Relaxed structures from a DFT study of the aqueous cleavage of the Si-O bond of Si(CH3)(OH)2-OSiH3 (a cluster model of a low-k organosilicate) by water; 3 further explicit waters

They can include metastable forms and fragments. Learned potentials proposed many of the starting structures.

The reactants' complex (1 C, 16 H, 7 O and 2 Si atoms, singlet), relaxed in B3LYP-D4 in a continuum of water:
26
pbc="F F F"
C 2.201 0.935 -2.35
Si 0.901 0.477 -1.128
O 0.029 -0.784 -1.711
O 1.528 0.094 0.353
O -0.057 1.784 -0.866
Si -1.541 2.393 -0.515
O -1.049 -2.396 0.185
O -2.174 -0.725 1.975
O 1.582 -2.512 0.985
O 0.035 0.761 2.568
H 2.772 1.809 -1.997
H 2.904 0.101 -2.501
H 1.752 1.189 -3.323
H -0.434 -1.383 -1.071
H 1.665 -0.87 0.567
H -2.545 1.304 -0.426
H -1.482 3.111 0.781
H -1.937 3.341 -1.583
H -1.527 -1.823 0.846
H -1.647 -3.129 -0.026
H -2.82 -0.157 1.528
H -1.419 -0.125 2.205
H 2.1 -3.077 0.391
H 0.642 -2.649 0.718
H -0.089 1.721 2.615
H 0.61 0.61 1.78

The products' complex (1 C, 16 H, 7 O and 2 Si atoms, singlet), relaxed in B3LYP-D4 in a continuum of water:
26
pbc="F F F"
C 0.355 -2.789 2.454
Si 0.124 -1.492 1.167
O 1.318 -1.653 0.052
O -1.382 -1.639 0.539
O 1.597 0.465 -1.585
Si 2.189 1.9 -1.008
O -0.541 0.473 -3.119
O -2.303 0.384 -1.05
O 0.182 0.058 1.791
O -1.381 2.104 0.809
H -0.43 -2.719 3.225
H 0.309 -3.795 2.007
H 1.334 -2.678 2.947
H 1.446 -0.907 -0.59
H -1.74 -0.948 -0.072
H 1.134 2.942 -1.021
H 3.336 2.364 -1.829
H 2.655 1.66 0.378
H 0.81 0.47 -2.21
H -0.621 -0.346 -3.632
H -1.256 0.426 -2.435
H -3.259 0.434 -1.197
H 1.047 0.402 2.062
H -0.816 1.415 1.233
H -2.024 2.358 1.489
H -2.082 1.111 -0.406

An intermediate (1 C, 16 H, 7 O and 2 Si atoms, singlet), relaxed in B3LYP-D4 in a continuum of water:
26
pbc="F F F"
C 1.235 2.383 0.91
Si 0.353 0.872 0.219
O 0.573 -0.713 0.829
O -1.067 1.001 1.333
O 1.655 0.547 -0.955
Si 3.026 -0.32 -0.921
O -0.728 1.07 -1.118
O -2.359 -0.914 -1.279
O -0.417 -2.578 -0.928
O -3.194 -0.51 1.076
H 0.642 2.968 1.63
H 1.548 3.047 0.089
H 2.159 2.057 1.419
H 0.026 -0.884 1.61
H -1.372 1.91 1.452
H 2.799 -1.775 -1.149
H 3.758 -0.183 0.371
H 3.931 0.159 -2.002
H -0.228 1.075 -1.95
H -1.763 -0.073 -1.297
H -2.807 -0.853 -0.343
H -1.683 -1.679 -1.205
H 0.045 -1.999 -0.268
H -0.625 -3.399 -0.456
H -3.125 -1.274 1.669
H -2.383 0.065 1.266
